Relaxed structures from a DFT study of an O vacancy in a stack of monoclinic HfO2(010) between TiN(001) electrodes

They can include metastable forms and reference structures, such as a clean host or a free molecule. Learned potentials proposed many of the starting structures, and made any amorphous part.

A periodic cell (Hf56N60O111Ti60), relaxed in r2SCAN:
287
Lattice="10.59 0 0 3.6134 10.0883 0 0.1023 0.1834 29.9502" pbc="T T T"
Ti 3.291 1.372 0.029
Ti 8.025 4.886 0.028
N 5.956 5.291 0.021
Ti 3.89 5.793 -0.001
N 12.417 6.144 0.025
Ti 6.278 7.395 0.025
Ti 8.649 9.085 0.012
N 6.575 9.464 0.018
N 9.411 0.232 0.066
Ti 7.373 0.648 0.052
N 5.307 1.075 0.066
Ti 9.697 2.349 0.074
Ti 5.703 3.163 0.058
Ti 1.476 4.101 0.067
N 10.708 8.653 0.067
Ti 4.475 9.826 0.069
Ti 12.693 8.237 0.165
N 7.375 0.667 2.14
N 3.265 1.494 2.087
Ti 1.209 1.914 2.094
N 9.744 2.357 2.12
Ti 7.693 2.78 2.126
N 5.637 3.185 2.109
Ti 3.58 3.616 2.069
N 1.522 4.02 2.113
Ti 10.065 4.466 2.114
N 8.004 4.874 2.106
Ti 5.951 5.293 2.112
N 3.894 5.704 2.098
Ti 12.419 6.109 2.141
N 10.369 6.552 2.128
Ti 8.314 6.969 2.115
N 6.269 7.377 2.103
Ti 4.222 7.788 2.093
N 12.735 8.229 2.132
N 8.621 9.064 2.131
Ti 6.582 9.472 2.128
N 4.511 9.9 2.117
Ti 9.426 0.266 2.155
Ti 5.314 1.071 2.155
Ti 10.655 8.645 2.169
N 9.432 0.244 4.237
N 5.321 1.085 4.242
Ti 3.264 1.507 4.213
N 1.212 1.921 4.201
Ti 9.746 2.35 4.222
N 7.689 2.77 4.236
Ti 5.632 3.197 4.202
N 3.58 3.6 4.214
Ti 1.524 4.029 4.215
N 10.058 4.449 4.248
Ti 8.005 4.871 4.247
N 5.948 5.28 4.232
Ti 3.898 5.694 4.241
N 12.428 6.125 4.249
Ti 6.26 7.373 4.243
N 4.205 7.799 4.212
Ti 12.735 8.227 4.25
N 6.569 9.483 4.237
Ti 4.511 9.899 4.215
Ti 7.382 0.669 4.263
Ti 10.366 6.548 4.279
N 8.316 6.965 4.25
N 10.68 8.654 4.27
Ti 8.631 9.053 4.261
Ti 9.447 0.251 6.329
Ti 5.323 1.106 6.326
N 3.267 1.499 6.323
Ti 1.225 1.935 6.291
N 9.746 2.345 6.329
Ti 7.671 2.778 6.342
Ti 3.58 3.586 6.338
N 1.529 4.022 6.339
N 3.891 5.694 6.343
N 6.26 7.37 6.338
Ti 4.21 7.791 6.324
N 12.743 8.232 6.34
N 4.517 9.904 6.317
N 7.384 0.672 6.368
N 5.626 3.185 6.384
Ti 10.06 4.443 6.398
N 7.996 4.861 6.361
Ti 5.94 5.262 6.354
Ti 12.426 6.12 6.372
N 10.375 6.546 6.362
Ti 8.324 6.956 6.4
Ti 10.671 8.653 6.398
N 8.628 9.077 6.356
Ti 6.575 9.479 6.358
Ti 7.393 0.789 8.424
Ti 3.25 1.515 8.393
N 1.224 1.924 8.366
Ti 9.797 2.279 8.384
Ti 1.552 3.975 8.394
Ti 7.927 4.762 8.415
Ti 3.902 5.684 8.406
Ti 10.42 6.53 8.39
Ti 6.19 7.349 8.385
N 4.209 7.799 8.404
Ti 12.824 8.282 8.38
Ti 8.614 9.171 8.376
Ti 4.51 9.922 8.373
N 9.463 0.247 8.481
N 5.327 1.091 8.458
N 7.671 2.772 8.459
N 3.546 3.578 8.469
N 6.571 9.456 8.536
Ti 5.57 3.142 8.614
N 10.052 4.431 8.587
N 5.934 5.261 8.566
N 12.439 6.156 8.562
N 8.348 6.958 8.551
N 10.669 8.68 8.558
O 3.199 1.33 10.446
O 9.93 2.249 10.487
O 3.848 5.623 10.507
O 6.384 7.315 10.501
O 4.51 9.885 10.463
O 7.717 0.638 10.551
O 5.236 3.337 10.625
O 12.103 4.234 10.609
O 7.98 4.92 10.598
O 12.652 8.344 10.568
O 10.444 6.57 10.688
Hf 8.339 6.901 10.701
Hf 10.65 8.949 10.712
O 8.583 8.983 10.719
Hf 10.008 4.152 10.769
Hf 6.42 9.492 10.755
Hf 12.627 6.299 10.867
Hf 9.703 0.33 11.168
Hf 5.723 5.228 11.257
Hf 3.223 3.054 11.369
O 5.281 6.66 12.602
O 1.691 2.677 12.718
O 9.713 4.198 12.807
O 4.132 4.268 12.833
O 11 9 12.791
O 6.299 9.334 12.823
O 9.334 1.376 12.931
O 4.204 1.71 12.88
O 6.766 4.279 12.893
O 12.573 6.161 12.87
O 8.539 6.812 12.862
O 3.347 9.097 12.867
Hf 4.824 8.055 13.783
Hf 10.731 2.713 13.854
Hf 5.452 3.019 13.871
Hf 9.92 7.826 14
Hf 8.246 5.023 14.125
Hf 3.757 0.279 14.248
Hf 2.902 5.17 14.302
Hf 12.709 9.942 14.307
O 5.571 1.185 14.89
O 10.761 1.028 14.995
O 9.997 6.123 14.953
O 4.497 6.261 15.001
O 1.5 3.808 15.231
O 8.598 8.84 15.152
O 5.995 8.869 15.348
O 4.213 3.718 15.392
O 9.438 3.71 15.371
O 6.833 3.765 15.351
O 11.256 8.731 15.388
O 3.334 8.707 15.487
O 7.295 6.256 15.58
O 8.182 1.14 15.71
O 2.819 1.246 15.671
O 12.621 6.181 15.863
Hf 6.482 0.14 16.387
Hf 10.896 5.103 16.442
Hf 5.589 5.201 16.373
Hf 4.739 10.149 16.473
Hf 8.173 2.875 16.841
Hf 7.332 7.921 16.802
Hf 2.878 2.911 16.871
Hf 12.682 7.855 16.984
O 1.158 1.84 17.52
O 6.453 1.827 17.524
O 5.633 6.905 17.511
O 10.949 6.825 17.608
O 8.776 9.291 17.781
O 4.307 4.306 17.877
O 9.6 4.255 17.893
O 3.475 9.262 17.949
O 1.669 4.274 17.957
O 6.951 4.291 17.955
O 6.148 9.339 17.953
O 11.423 9.303 17.999
O 3.813 1.844 18.304
O 9.083 1.813 18.34
O 8.268 6.858 18.279
Hf 5.541 2.921 18.997
Hf 10.814 2.883 19.017
Hf 4.708 7.923 19.029
Hf 9.973 7.933 19.001
Hf 8.233 5.127 19.436
Hf 2.95 5.176 19.427
Hf 7.401 10.202 19.426
Hf 12.674 10.188 19.468
O 5.526 1.174 20.105
O 10.807 1.155 20.09
O 4.657 6.197 20.069
O 9.937 6.215 20.134
O 6.822 3.75 20.471
O 1.517 3.767 20.459
O 5.959 8.832 20.47
O 8.604 8.819 20.526
O 11.238 8.809 20.509
O 9.455 3.742 20.551
O 4.178 3.78 20.559
O 3.318 8.813 20.579
O 2.879 1.168 20.892
O 7.272 6.22 20.856
O 12.623 6.233 20.895
O 8.164 1.157 20.968
Hf 6.421 0.137 21.612
Hf 1.122 0.156 21.591
Hf 5.604 5.145 21.59
Hf 10.893 5.15 21.568
Hf 2.896 2.865 22.034
Hf 7.309 7.923 21.985
Hf 12.625 7.951 22.029
Hf 8.225 2.864 22.11
O 1.16 1.879 22.679
O 10.939 6.836 22.75
O 5.571 6.894 22.686
O 6.465 1.808 22.824
O 9.607 4.352 23.024
O 1.749 4.275 23.088
O 4.316 4.292 23.101
O 6.937 4.267 23.09
O 6.126 9.344 23.072
O 11.407 9.317 23.122
O 3.449 9.412 23.063
O 8.729 9.351 23.081
O 8.253 6.864 23.415
O 9.271 1.84 23.542
O 3.739 1.839 23.593
O 2.957 6.966 23.574
Hf 10.884 3.057 24.208
Hf 9.94 7.912 24.163
Hf 4.709 8.111 24.161
Hf 5.46 2.91 24.267
Hf 3.001 5.219 24.545
Hf 8.17 5.16 24.59
Hf 7.342 10.081 24.628
Hf 12.619 10.114 24.655
O 5.198 1.255 25.523
O 11.858 4.8 25.457
O 4.728 6.555 25.521
O 0.9 1.84 25.633
O 9.369 3.785 25.623
O 6.794 3.922 25.598
O 9.617 6.356 25.573
O 8.555 8.723 25.589
O 11.147 8.887 25.569
O 5.862 9.068 25.613
O 4.13 3.959 25.715
O 3.295 8.862 25.691
O 7.973 1.355 25.765
Hf 10 10.155 26.625
Hf 6.03 5.434 26.914
Hf 10.522 4.862 27.044
Hf 7.909 2.864 27.217
Hf 8.491 7.272 27.232
Hf 4.557 8.127 27.224
Hf 1.158 1.825 27.624
O 8.126 5.066 27.729
O 3.182 1.813 27.794
Hf 3.716 3.74 27.774
O 4.119 5.921 27.846
O 6.432 7.361 27.751
O 9.874 2.8 27.881
O 5.834 3.514 27.885
O 1.639 4.035 27.878
O 10.381 6.651 27.927
O 4.496 9.987 27.935
O 8.904 9.157 27.983
O 7.332 1.079 28.057
N 4.279 7.989 29.756
N 1.285 2.061 29.889
N 7.805 2.972 29.899
N 3.687 3.785 29.888
N 10.163 4.649 29.944
Ti 10.496 6.749 29.944
N 8.417 7.152 29.875

A periodic cell (Hf56N60O111Ti60), relaxed in HSE06:
287
Lattice="10.59 0 0 3.6134 10.0883 0 0.1023 0.1834 29.9502" pbc="T T T"
N 10.057 4.472 0.011
Ti 3.904 5.82 0.026
N 12.411 6.146 0.05
Ti 10.383 6.564 0.01
Ti 8.654 9.079 0.041
N 6.574 9.471 0.045
N 9.409 0.229 0.095
Ti 7.367 0.65 0.07
N 5.298 1.073 0.091
Ti 3.297 1.351 0.056
Ti 9.675 2.347 0.111
Ti 5.718 3.171 0.095
Ti 12.056 4.123 0.105
Ti 8.03 4.89 0.065
N 5.952 5.293 0.059
Ti 6.271 7.392 0.066
N 10.707 8.649 0.098
Ti 4.469 9.802 0.097
Ti 12.688 8.235 0.207
N 7.374 0.665 2.146
N 3.264 1.492 2.091
Ti 1.215 1.919 2.114
N 9.744 2.357 2.132
Ti 7.689 2.784 2.134
N 5.634 3.186 2.119
Ti 3.575 3.625 2.082
N 1.521 4.017 2.127
Ti 10.07 4.47 2.118
N 8.002 4.873 2.122
Ti 5.952 5.292 2.136
N 3.894 5.703 2.11
N 10.368 6.551 2.139
Ti 8.31 6.971 2.135
N 6.271 7.373 2.125
Ti 4.229 7.784 2.087
N 8.616 9.064 2.143
N 4.507 9.902 2.127
Ti 9.418 0.271 2.175
Ti 5.308 1.065 2.178
Ti 12.413 6.097 2.158
N 12.731 8.23 2.152
Ti 10.639 8.638 2.186
Ti 6.593 9.465 2.151
N 9.431 0.242 4.231
N 5.322 1.083 4.239
Ti 3.255 1.512 4.214
N 1.211 1.918 4.198
Ti 9.745 2.345 4.21
N 7.691 2.766 4.237
Ti 5.641 3.21 4.186
N 3.581 3.596 4.208
Ti 1.516 4.035 4.195
N 10.059 4.446 4.248
N 5.947 5.278 4.227
N 12.428 6.123 4.247
N 4.204 7.797 4.217
N 6.567 9.483 4.234
Ti 4.489 9.886 4.22
Ti 7.403 0.675 4.279
Ti 8.01 4.862 4.259
Ti 3.898 5.697 4.256
Ti 10.367 6.538 4.305
N 8.316 6.963 4.252
Ti 6.249 7.358 4.252
Ti 12.738 8.227 4.253
N 10.678 8.654 4.266
Ti 8.638 9.039 4.258
Ti 9.448 0.248 6.306
Ti 5.317 1.103 6.293
N 3.265 1.495 6.311
Ti 1.237 1.944 6.259
N 9.748 2.341 6.314
Ti 7.668 2.776 6.33
Ti 3.579 3.585 6.314
N 1.532 4.014 6.322
N 7.997 4.856 6.346
Ti 5.943 5.26 6.334
N 3.89 5.692 6.329
N 10.374 6.544 6.342
N 6.26 7.363 6.324
Ti 4.215 7.778 6.317
N 12.743 8.229 6.325
N 8.629 9.074 6.337
Ti 6.594 9.47 6.341
N 4.522 9.901 6.304
N 7.385 0.665 6.354
N 5.626 3.183 6.369
Ti 10.067 4.446 6.398
Ti 12.416 6.108 6.356
Ti 8.328 6.952 6.385
Ti 10.65 8.644 6.386
N 1.228 1.927 8.336
Ti 10.425 6.517 8.348
Ti 6.174 7.347 8.349
Ti 12.85 8.296 8.343
Ti 8.61 9.183 8.343
Ti 4.509 9.926 8.338
Ti 7.399 0.801 8.382
N 5.33 1.079 8.427
Ti 3.254 1.525 8.364
Ti 9.812 2.255 8.354
N 7.673 2.765 8.439
N 3.54 3.575 8.438
Ti 1.559 3.948 8.367
Ti 7.908 4.732 8.379
Ti 3.913 5.662 8.37
N 4.208 7.795 8.388
N 9.462 0.241 8.453
N 5.935 5.258 8.535
N 12.437 6.152 8.534
N 8.355 6.951 8.524
N 10.667 8.669 8.527
N 6.574 9.45 8.511
Ti 5.556 3.14 8.586
N 10.053 4.422 8.566
O 3.196 1.324 10.414
O 4.512 9.882 10.427
O 7.728 0.624 10.517
O 9.931 2.239 10.451
O 3.855 5.633 10.468
O 6.386 7.309 10.47
O 12.65 8.338 10.537
O 5.22 3.342 10.592
O 12.108 4.222 10.579
O 7.979 4.914 10.569
Hf 10.008 4.14 10.738
O 10.444 6.562 10.652
Hf 8.341 6.89 10.654
Hf 10.651 8.941 10.671
O 8.581 8.971 10.675
Hf 6.42 9.482 10.725
Hf 12.631 6.289 10.828
Hf 9.706 0.322 11.143
Hf 5.714 5.224 11.24
Hf 3.224 3.03 11.374
O 5.284 6.662 12.584
O 1.686 2.687 12.716
O 9.704 4.187 12.786
O 4.134 4.264 12.82
O 12.586 6.14 12.832
O 8.548 6.807 12.842
O 10.973 8.982 12.755
O 6.304 9.339 12.805
O 9.353 1.369 12.912
O 4.203 1.712 12.874
O 6.76 4.272 12.884
O 3.346 9.092 12.861
Hf 10.725 2.722 13.847
Hf 4.831 8.054 13.766
Hf 5.447 3.025 13.872
Hf 9.914 7.828 13.985
Hf 8.245 5.031 14.104
Hf 3.749 0.281 14.244
Hf 2.898 5.176 14.286
Hf 12.722 9.955 14.302
O 5.553 1.191 14.892
O 9.985 6.126 14.943
O 10.749 1.04 15
O 4.49 6.268 14.989
O 8.595 8.848 15.142
O 1.494 3.817 15.229
O 6.823 3.778 15.347
O 5.995 8.88 15.337
O 4.203 3.734 15.386
O 9.429 3.72 15.359
O 11.256 8.747 15.368
O 3.336 8.723 15.486
O 7.284 6.261 15.573
O 8.167 1.15 15.695
O 2.808 1.251 15.666
O 12.606 6.19 15.842
Hf 6.481 0.146 16.382
Hf 10.892 5.112 16.434
Hf 5.582 5.211 16.37
Hf 4.739 10.155 16.472
Hf 8.166 2.88 16.834
Hf 7.329 7.92 16.798
Hf 2.873 2.913 16.868
Hf 12.678 7.856 16.973
O 1.164 1.84 17.527
O 6.458 1.827 17.527
O 5.635 6.909 17.511
O 10.949 6.83 17.601
O 8.776 9.286 17.778
O 4.305 4.302 17.878
O 9.598 4.252 17.888
O 3.476 9.259 17.948
O 1.665 4.273 17.956
O 6.948 4.287 17.956
O 6.147 9.335 17.951
O 11.423 9.3 17.993
O 3.817 1.845 18.301
O 9.088 1.814 18.332
O 8.271 6.86 18.277
Hf 5.537 2.919 19
Hf 10.808 2.884 19.019
Hf 4.702 7.924 19.034
Hf 9.97 7.932 19
Hf 3.786 0.119 19.427
Hf 8.231 5.131 19.436
Hf 2.948 5.178 19.429
Hf 12.672 10.192 19.465
O 5.516 1.177 20.113
O 10.795 1.159 20.098
O 4.648 6.198 20.078
O 9.93 6.215 20.136
O 1.511 3.774 20.465
O 6.817 3.758 20.477
O 5.957 8.839 20.472
O 8.601 8.826 20.528
O 11.235 8.819 20.508
O 9.449 3.75 20.552
O 4.172 3.786 20.564
O 3.313 8.819 20.577
O 2.869 1.171 20.894
O 7.264 6.22 20.858
O 12.613 6.232 20.898
O 8.157 1.16 20.97
Hf 6.422 0.141 21.618
Hf 1.12 0.159 21.596
Hf 5.603 5.145 21.599
Hf 10.889 5.152 21.576
Hf 2.891 2.864 22.043
Hf 7.307 7.918 21.989
Hf 12.622 7.947 22.031
Hf 8.223 2.863 22.12
O 1.166 1.873 22.696
O 5.579 6.89 22.697
O 6.471 1.807 22.836
O 10.943 6.836 22.757
O 9.609 4.338 23.029
O 1.746 4.267 23.107
O 4.316 4.284 23.111
O 6.937 4.261 23.105
O 6.125 9.339 23.076
O 8.729 9.342 23.086
O 11.404 9.309 23.126
O 3.446 9.402 23.062
O 8.26 6.861 23.422
O 3.747 1.837 23.599
O 9.273 1.837 23.561
O 2.963 6.961 23.576
Hf 10.882 3.053 24.229
Hf 9.937 7.909 24.174
Hf 4.703 8.112 24.168
Hf 5.459 2.908 24.284
Hf 3.002 5.22 24.558
Hf 8.168 5.164 24.609
Hf 7.348 10.078 24.628
Hf 12.609 10.113 24.665
O 5.196 1.249 25.534
O 11.869 4.819 25.483
O 4.711 6.576 25.548
O 9.376 3.794 25.64
O 6.802 3.911 25.617
O 9.612 6.36 25.592
O 8.562 8.73 25.603
O 11.141 8.892 25.575
O 5.866 9.07 25.616
O 0.923 1.884 25.675
O 4.144 3.979 25.738
O 3.303 8.881 25.693
O 7.978 1.344 25.8
Hf 9.997 10.153 26.645
Hf 6.028 5.431 26.922
Hf 10.525 4.862 27.064
Hf 7.908 2.867 27.247
Hf 8.486 7.269 27.248
Hf 4.576 8.141 27.229
Hf 1.158 1.835 27.673
O 3.182 1.826 27.85
Hf 3.713 3.754 27.815
O 8.119 5.064 27.751
O 6.431 7.358 27.77
O 9.871 2.808 27.91
O 5.83 3.527 27.915
O 1.636 4.039 27.911
O 4.13 5.925 27.878
O 10.37 6.647 27.955
O 8.91 9.147 28.007
O 4.503 9.988 27.963
O 7.318 1.083 28.085
N 4.273 7.992 29.782
N 1.281 2.06 29.92
N 7.803 2.971 29.917
N 3.683 3.791 29.918
N 8.418 7.149 29.91
